Relaxed structures: In0.75Al0.25As0.3125P0.125Sb0.5625/Hg0.3125Mg0.6875S0.0625Se0.125Te0.8125 on MgSe0.1875Te0.8125(110)

Each layer is strained to the substrate's lattice, and an alloy is one quasirandom cell.

Bulk Hg0.3125Mg0.6875S0.0625Se0.125Te0.8125, strained in its (110) plane (5 Hg, 11 Mg, 1 S, 2 Se and 13 Te atoms), relaxed in r2SCAN+rVV10:
32
Lattice="8.9873 0 0 0 12.71 0 0 0 9.0267" pbc="T T T"
Te 2.243 4.784 1.134
Te 6.721 4.808 1.195
Mg 4.468 6.418 1.158
Hg 8.977 6.464 1.156
Se 2.201 11.083 1.195
Te 6.802 11.121 1.187
Mg 4.38 12.525 1.156
Mg 0.136 12.682 1.27
Mg 2.05 9.477 3.269
Se 0.045 1.503 3.352
Te 4.496 1.477 3.369
Hg 2.212 3.11 3.407
Hg 6.837 3.052 3.407
S 0.028 8.032 3.376
Te 4.472 8.034 3.381
Mg 6.94 9.385 3.355
Mg 0.018 6.57 5.381
Hg 0.004 0.001 5.608
Te 2.178 4.833 5.631
Te 6.796 4.845 5.595
Mg 4.468 6.383 5.611
Te 2.258 11.023 5.598
Te 6.717 11.054 5.581
Mg 4.472 12.679 5.667
Te 0.02 8.01 7.822
Mg 2.222 3.21 7.871
Hg 6.768 3.203 7.902
Te 4.458 7.992 7.906
Mg 6.742 9.576 7.924
Te 0.044 1.534 7.97
Te 4.444 1.532 7.954
Mg 2.22 9.671 8.04

A superlattice of the two layers (8 Al, 10 As, 10 Hg, 24 In, 22 Mg, 4 P, 2 S, 18 Sb, 4 Se and 26 Te atoms), relaxed in r2SCAN:
128
Lattice="8.9873 0 0 0 12.71 0 0 0 35.3565" pbc="T T T"
Sb 6.745 11.181 0.896
P 2.227 4.735 1.017
As 2.201 11.236 0.988
In 4.404 12.708 1.136
In 0.043 0.061 1.196
In 4.402 6.139 1.154
In 0.078 6.16 1.183
As 6.751 4.782 1.255
As 8.9 1.804 3.219
In 2.131 3.332 3.164
Al 6.87 3.274 3.216
Sb 4.455 8.033 3.203
In 6.758 9.625 3.186
In 2.211 9.741 3.159
Sb 4.57 1.826 3.277
Sb 0.021 7.954 3.372
In 4.536 6.364 5.442
In 8.919 0.325 5.467
Sb 6.878 4.755 5.514
Sb 2.105 4.953 5.483
Sb 2.204 11.353 5.474
In 4.562 0.194 5.597
Sb 6.794 11.153 5.552
Al 8.937 6.547 5.661
P 8.909 7.981 7.603
Al 6.939 9.425 7.612
As 4.585 1.834 7.683
As 8.896 1.824 7.673
In 2.236 3.232 7.697
Al 6.759 3.182 7.735
Sb 4.574 8.069 7.656
In 2.085 9.562 7.662
In 0 6.289 9.64
Sb 6.786 11.143 9.646
In 4.446 0.062 9.676
As 6.775 4.68 9.729
P 2.203 4.838 9.704
In 4.474 6.158 9.736
As 2.188 11.286 9.718
In 0.023 0.172 9.76
Al 6.874 3.292 11.801
In 2.118 3.371 11.822
In 2.222 9.692 11.847
Sb 4.566 1.834 11.898
As 8.899 1.819 11.87
Sb 4.445 7.943 11.91
In 6.735 9.546 11.928
Sb 0.018 7.899 11.99
In 8.913 0.333 14.108
Sb 6.864 4.733 14.123
Sb 2.213 11.387 14.105
In 4.558 0.245 14.241
Sb 2.112 4.934 14.183
In 4.537 6.367 14.215
Sb 6.772 11.199 14.194
Al 8.927 6.518 14.3
P 8.888 8.116 16.129
In 2.22 3.032 16.247
In 2.152 9.522 16.207
Al 6.882 9.486 16.233
Al 6.766 3.036 16.251
As 4.597 1.706 16.433
As 8.877 1.67 16.389
Sb 4.599 8.06 16.431
Hg 8.965 6.602 18.116
Mg 4.396 12.536 18.281
Mg 0.105 0.012 18.421
Te 6.799 4.672 18.365
Te 6.832 11.003 18.421
Te 2.159 4.776 18.512
Mg 4.506 6.245 18.534
Se 2.174 11.073 18.462
Mg 2.046 9.396 20.512
Se 0.026 1.394 20.617
Te 4.482 1.377 20.603
S 0.039 7.935 20.592
Mg 6.958 9.256 20.63
Hg 2.183 3.006 20.748
Hg 6.826 2.96 20.662
Te 4.476 7.94 20.703
Mg 0.03 6.496 22.605
Te 6.804 4.768 22.839
Te 6.731 10.962 22.819
Te 2.185 4.759 22.942
Mg 4.48 6.304 22.928
Te 2.276 10.925 22.851
Hg 0.027 12.616 22.889
Mg 4.49 12.58 22.906
Te 0.024 7.921 25.059
Te 4.451 1.433 25.194
Te 0.052 1.457 25.238
Mg 2.242 3.121 25.169
Hg 6.768 3.126 25.166
Te 4.465 7.909 25.204
Mg 6.748 9.487 25.162
Mg 2.226 9.58 25.297
Hg 8.978 6.348 27.406
Te 6.792 11.032 27.446
Mg 4.37 12.434 27.425
Te 2.255 4.681 27.458
Te 6.719 4.698 27.51
Mg 4.477 6.315 27.462
Se 2.187 11.003 27.466
Mg 0.114 12.595 27.556
Mg 2.049 9.388 29.524
S 0.034 7.948 29.637
Mg 6.953 9.287 29.598
Se 0.035 1.392 29.651
Te 4.495 1.356 29.665
Hg 2.208 2.992 29.743
Te 4.476 7.963 29.659
Hg 6.829 2.954 29.764
Mg 0.017 6.487 31.629
Mg 4.485 6.257 31.83
Te 2.174 4.764 31.921
Te 6.814 4.764 31.928
Te 2.267 10.905 31.879
Te 6.746 10.923 31.851
Hg 0.024 12.615 31.934
Mg 4.499 12.547 31.962
Te 4.454 1.607 34.121
Te 0.035 1.633 34.17
Te 0.043 7.801 34.165
Te 4.443 7.81 34.173
Mg 6.754 9.381 34.151
Mg 2.246 3.305 34.292
Mg 2.218 9.565 34.323
Hg 6.748 3.35 34.462
